Relaxed structures from a DFT study of one impact of a neutral 25 eV Ar atom on chlorinated monoclinic HfO2(-111), with 2.3 terminal Cl and 6.9 bridging Cl per nm²; incident along the normal, on a line that passes 0.48 Å from Cl 1.1 Å above the top and 1.72 Å from Hf 0.6 Å below the top

They can include metastable forms, forms that only their symmetry keeps from distorting, and reference structures, such as a clean host or a free molecule. Many lattices were held, and may come from another functional. Learned potentials proposed many of the starting structures, and made any amorphous part.

A slab (48 Cl, 72 Hf and 120 O atoms), relaxed in r2SCAN with the first 84 atoms held:
240
Lattice="6.9255 11.0328 0 -16.8154 11.0328 0 0 0 25.3" pbc="T T F"
Cl -1.092 5.788 2.001
Cl -6.699 9.465 2
Cl 5.171 9.465 2
Cl -12.304 13.142 2
Cl -0.433 13.142 2
Cl -6.037 16.821 2.001
Cl -0.351 2.509 2.469
Cl -5.957 6.187 2.468
Cl -11.561 9.863 2.469
Cl 0.31 9.863 2.469
Cl -5.296 13.542 2.469
Cl -10.902 17.22 2.468
Cl -3.926 3.608 2.684
Cl -9.531 7.286 2.684
Cl 2.34 7.286 2.684
Cl -15.136 10.963 2.684
Cl -3.265 10.963 2.684
Cl -8.871 14.641 2.684
Cl 2.283 4.305 2.99
Cl -3.322 7.982 2.99
Cl -8.927 11.66 2.99
Cl 2.943 11.66 2.99
Cl -2.662 15.338 2.99
Cl -8.267 19.015 2.99
Hf -2.276 2.335 4.177
Hf -7.881 6.012 4.177
O -0.821 7.824 4.192
Hf -13.487 9.69 4.177
Hf -1.616 9.69 4.177
O -6.426 11.501 4.192
O 5.445 11.501 4.192
Hf -7.221 13.368 4.177
O -12.03 15.179 4.191
O -0.16 15.179 4.191
Hf -12.826 17.045 4.177
O -5.766 18.857 4.192
Hf -1.853 6.087 4.281
Hf -7.458 9.765 4.281
Hf 4.412 9.765 4.281
Hf -13.063 13.442 4.281
Hf -1.193 13.442 4.281
Hf -6.798 17.12 4.281
O -1.466 4.158 4.473
O -7.071 7.835 4.473
O 4.799 7.835 4.473
O -12.676 11.513 4.472
O -0.806 11.513 4.472
O -6.411 15.19 4.473
Hf 0.519 3.752 4.666
Hf -5.086 7.429 4.666
Hf -10.691 11.107 4.667
Hf 1.179 11.107 4.667
Hf -4.426 14.784 4.666
Hf -10.031 18.462 4.666
O -3.825 5.729 4.76
O -9.43 9.406 4.759
O 2.44 9.406 4.759
O -15.035 13.083 4.759
O -3.165 13.083 4.759
O -8.77 16.761 4.76
Hf -5.153 4.098 4.874
Hf -10.759 7.775 4.874
Hf 1.112 7.775 4.874
Hf -16.364 11.453 4.874
Hf -4.493 11.453 4.874
Hf -10.098 15.131 4.874
O 0.29 5.77 5.121
O -5.314 9.447 5.121
O -10.92 13.125 5.122
O 0.951 13.125 5.122
O -4.655 16.803 5.121
O -10.259 20.48 5.121
O -0.585 2.196 5.509
O -6.19 5.873 5.509
O -11.795 9.551 5.509
O 0.076 9.551 5.509
O -5.53 13.229 5.509
O -11.135 16.906 5.509
O -3.488 2.891 5.671
O -9.093 6.569 5.671
O 2.777 6.569 5.671
O -14.698 10.246 5.671
O -2.827 10.246 5.671
O -8.433 13.924 5.671
O -1.857 6.595 6.404
O -7.455 10.264 6.406
O 4.415 10.264 6.406
O -13.062 13.947 6.404
O -1.191 13.947 6.404
O -6.802 17.628 6.404
O 1.018 3.882 6.762
O -4.575 7.554 6.759
O -10.184 11.232 6.76
O 1.687 11.232 6.76
O -3.927 14.915 6.762
O -9.52 18.587 6.759
O -5.373 3.966 6.997
O -10.975 7.644 6.992
O 0.895 7.644 6.992
O -16.59 11.322 6.995
O -4.719 11.322 6.995
O -10.318 14.999 6.997
Hf -0.168 5.715 7.294
Hf -5.77 9.389 7.297
Hf -11.381 13.07 7.297
Hf 0.49 13.07 7.297
Hf -5.113 16.747 7.294
Hf -10.715 20.421 7.297
O -1.418 4.088 7.456
O -7.015 7.762 7.453
O 4.856 7.762 7.453
O -12.629 11.447 7.454
O -0.759 11.447 7.454
O -6.363 15.121 7.456
Hf -0.271 2.324 7.633
Hf -5.872 6.001 7.632
Hf -11.482 9.68 7.633
Hf 0.389 9.68 7.633
Hf -5.216 13.356 7.633
Hf -10.817 17.034 7.632
Hf -3.344 3.472 7.681
Hf -8.947 7.153 7.679
Hf 2.924 7.153 7.679
Hf -14.556 10.831 7.68
Hf -2.686 10.83 7.68
Hf -8.288 14.505 7.681
O -2.195 1.692 7.839
O -7.799 5.371 7.839
O -13.411 9.053 7.84
O -1.54 9.053 7.84
O -7.14 12.724 7.839
O -12.744 16.404 7.839
Hf -2.773 7.416 8.006
Hf -8.379 11.092 8.005
Hf 3.492 11.092 8.005
Hf -13.99 14.777 8.003
Hf -2.119 14.777 8.003
Hf -7.718 18.449 8.006
O -3.848 5.501 8.313
O -9.462 9.18 8.312
O 2.409 9.18 8.312
O -15.058 12.856 8.307
O -3.188 12.856 8.307
O -8.793 16.534 8.313
O 1.628 5.593 8.542
O -3.969 9.257 8.549
O -9.576 12.935 8.547
O 2.295 12.935 8.547
O -3.316 16.626 8.542
O -8.914 20.29 8.549
O -1.088 6.526 8.908
O -6.696 10.208 8.906
O 5.175 10.208 8.906
O -12.317 13.894 8.906
O -0.447 13.894 8.906
O -6.033 17.559 8.908
O -0.119 2.914 9.66
O -5.724 6.608 9.66
O -11.321 10.28 9.661
O 0.549 10.28 9.661
O -5.064 13.947 9.66
O -10.669 17.641 9.66
O -3.021 3.602 9.776
O -8.612 7.277 9.77
O 3.258 7.277 9.77
O -14.216 10.954 9.77
O -2.346 10.954 9.77
O -7.966 14.635 9.776
O -3.208 7.355 10.188
O -8.821 11.035 10.188
O 3.049 11.035 10.188
O -14.451 14.724 10.185
O -2.58 14.724 10.185
O -8.153 18.388 10.187
Hf -4.055 5.365 10.437
Hf -9.653 9.042 10.438
Hf 2.218 9.042 10.438
Hf -15.263 12.719 10.433
Hf -3.393 12.719 10.433
Hf -9 16.397 10.437
O -5.394 3.745 10.559
Hf 2.133 5.72 10.6
O -10.996 7.431 10.558
O 0.874 7.431 10.558
Hf -3.461 9.389 10.604
O -16.593 11.097 10.555
O -4.722 11.097 10.555
Hf -9.075 13.066 10.605
Hf 2.795 13.066 10.605
O -10.339 14.778 10.559
Hf -2.812 16.752 10.6
Hf -8.406 20.422 10.604
O -2.144 1.629 10.844
O -7.755 5.31 10.847
O -13.347 8.985 10.848
O -1.476 8.985 10.848
O -7.089 12.662 10.844
O -12.7 16.343 10.847
Hf -1.107 7.047 11.036
Hf -6.705 10.727 11.034
Hf 5.166 10.727 11.034
Hf -12.32 14.409 11.035
Hf -0.45 14.409 11.034
Hf -6.051 18.08 11.036
Hf -1.345 3.449 11.174
O -2.154 5.308 11.191
Hf -6.945 7.126 11.177
O -7.739 8.983 11.178
O 4.131 8.983 11.178
Hf -12.55 10.809 11.17
Hf -0.679 10.809 11.17
O -13.359 12.67 11.178
O -1.489 12.67 11.178
Hf -6.29 14.482 11.174
O -7.099 16.341 11.191
Hf -11.89 18.158 11.177
Cl 0.388 5.154 12.294
Cl -5.208 8.834 12.299
Cl -10.828 12.512 12.296
Cl 1.043 12.512 12.296
Cl -4.557 16.187 12.294
Cl -10.153 19.866 12.299
Cl 0.333 2.179 12.636
Cl -5.267 5.857 12.64
Cl -10.867 9.541 12.636
Cl 1.003 9.541 12.636
Cl -4.612 13.212 12.636
Cl -10.212 16.89 12.64
Cl -3.26 3.237 12.856
Cl -8.87 6.93 12.853
Cl 3.001 6.93 12.853
Cl -14.465 10.607 12.852
Cl -2.595 10.607 12.852
Cl -8.205 14.27 12.857
Cl -1.798 7.352 13.335
Cl -7.4 11.021 13.334
Cl 4.47 11.021 13.334
Cl -12.999 14.708 13.339
Cl -1.128 14.708 13.339
Cl -6.743 18.385 13.335
